Relaxed surfaces of Fe2Ni6O9 (R-3)

Miller indices refer to the conventional cell with roughly a = 5.1 Å, c = 21.6 Å. A slab's termination, or an adsorbate's site, needn't be the most stable one. Unless it was free, the lattice is the bulk crystal's, which may come from another functional.

A (2-1-16) slab (20 Fe, 60 Ni and 90 O atoms), relaxed in r2SCAN:
170
Lattice="8.8436 0 0 -2.9456 17.576 0 0 0 22.6383" pbc="T T F"
O 7.367 7.482 6.925
O 1.473 16.27 6.925
O 1.639 1.533 7.142
O 7.203 1.537 7.135
O 1.309 10.325 7.135
O 4.588 10.321 7.142
O 4.423 1.412 7.178
Ni 0.012 2.809 7.171
Ni 2.969 2.973 7.197
Ni 5.863 2.966 7.204
O 1.467 4.387 7.207
O 4.415 4.412 7.21
O 7.381 4.398 7.198
Ni -0.06 5.83 7.248
Ni 2.945 5.901 7.162
O 1.313 7.244 7.237
O 4.586 7.253 7.243
Fe 0.061 8.774 7.236
Fe 5.836 8.784 7.242
O -1.471 10.2 7.178
Ni 2.961 11.597 7.171
Ni -0.032 11.754 7.204
Ni 5.918 11.761 7.197
O -1.48 13.2 7.21
O 1.486 13.186 7.198
O 4.416 13.175 7.207
Ni 2.889 14.618 7.248
Ni 5.894 14.689 7.162
O -1.309 16.041 7.243
O 4.262 16.033 7.237
Fe -0.058 17.572 7.242
Fe 3.01 17.562 7.236
Ni 5.985 5.868 7.256
Ni 0.091 14.656 7.256
O 2.866 0.02 9.226
O 5.98 0.018 9.222
Ni 1.44 1.433 9.198
Ni 4.427 1.395 9.241
Ni 7.398 1.439 9.182
O -0.002 2.887 9.225
Ni 7.373 4.402 9.219
O 2.947 5.888 9.154
Fe 1.477 7.287 9.231
Fe 4.417 7.291 9.233
O 0.086 8.806 9.222
O 5.815 8.808 9.226
Ni -1.468 10.183 9.241
Ni 1.504 10.227 9.182
Ni 4.389 10.221 9.198
O 2.947 11.675 9.225
Ni 1.479 13.19 9.219
O 5.896 14.676 9.154
Fe -1.478 16.079 9.233
Fe 4.426 16.075 9.231
O 2.961 2.9 9.264
O 5.884 2.899 9.262
Ni 1.507 4.359 9.263
Ni 4.387 4.37 9.284
O 0.1 5.791 9.298
O 5.8 5.798 9.3
O 2.947 8.692 9.335
O -0.011 11.687 9.262
O 5.91 11.688 9.264
Ni 4.456 13.147 9.263
Ni -1.508 13.158 9.284
O -0.095 14.586 9.3
O 3.049 14.579 9.298
O 5.896 17.48 9.335
O 7.372 4.393 11.22
O 1.477 13.181 11.22
O 1.474 1.403 11.319
O 4.42 1.404 11.315
O 7.372 1.402 11.323
Ni -0.039 2.852 11.346
Ni 2.943 2.92 11.3
Ni 5.942 2.865 11.348
Fe 0.002 5.795 11.319
Fe 5.895 5.8 11.32
O 1.357 7.303 11.266
O 4.543 7.309 11.276
Ni -0.045 8.73 11.29
Ni 2.954 8.674 11.338
Ni 5.936 8.742 11.293
O -1.475 10.192 11.315
O 1.478 10.19 11.323
O 4.423 10.191 11.319
Ni 2.91 11.64 11.346
Ni 0.047 11.653 11.348
Ni 5.892 11.708 11.3
Fe 0.001 14.588 11.32
Fe 2.951 14.583 11.319
O -1.352 16.097 11.276
O 4.306 16.091 11.266
Ni 0.042 17.53 11.293
Ni 2.904 17.518 11.29
Ni 5.903 17.462 11.338
O 1.355 4.285 11.362
O 4.541 4.292 11.372
O 7.369 7.201 11.418
O -1.354 13.08 11.372
O 4.304 13.073 11.362
O 1.474 15.989 11.418
O 2.95 2.903 13.304
O 0.098 5.797 13.338
O 5.798 5.804 13.34
O 5.899 11.691 13.304
O -0.097 14.592 13.34
O 3.047 14.585 13.338
Ni 1.509 1.373 13.44
Ni 7.365 1.412 13.397
O 0.083 2.786 13.412
O 5.812 2.788 13.417
Fe 1.48 4.303 13.405
Fe 4.42 4.308 13.408
Ni 1.511 7.224 13.354
Ni 4.39 7.236 13.375
Ni 7.368 7.193 13.419
O 0.014 8.696 13.376
O 2.937 8.695 13.375
O 5.9 8.707 13.413
Ni 1.471 10.2 13.397
Ni 4.458 10.161 13.44
O -0.083 11.576 13.417
O 3.032 11.574 13.412
Fe -1.475 13.096 13.408
Fe 4.429 13.091 13.405
Ni -1.505 16.024 13.375
Ni 1.473 15.981 13.419
Ni 4.46 16.012 13.354
O 0.005 17.495 13.413
O 2.963 17.484 13.376
O 5.886 17.483 13.375
Ni 4.394 1.368 13.456
O 2.951 5.707 13.484
Ni -1.501 10.156 13.456
O 5.9 14.495 13.484
Fe 0.061 2.81 15.396
Fe 5.837 2.821 15.402
O 1.311 4.341 15.396
O 4.585 4.35 15.401
Ni -0.088 5.727 15.382
Ni 5.958 5.764 15.39
O 1.483 7.183 15.428
O 4.43 7.208 15.432
O 7.36 7.196 15.44
Ni 0.035 8.629 15.435
Ni 2.928 8.622 15.441
Fe -0.058 11.609 15.402
Fe 3.01 11.598 15.396
O -1.31 13.138 15.401
O 4.26 13.129 15.396
Ni 2.861 14.515 15.382
Ni 0.063 14.552 15.39
O -1.464 15.996 15.432
O 1.465 15.985 15.44
O 4.432 15.971 15.428
Ni 2.984 17.417 15.435
Ni 5.877 17.41 15.441
O 1.309 1.274 15.496
O 4.589 1.27 15.504
O 7.369 1.395 15.46
Ni 2.952 5.693 15.476
Ni 5.886 8.786 15.467
O -1.306 10.058 15.504
O 4.258 10.062 15.496
O 1.474 10.183 15.46
Ni 5.901 14.481 15.476
Ni -0.009 17.574 15.467
O 7.374 4.112 15.713
O 1.479 12.9 15.713
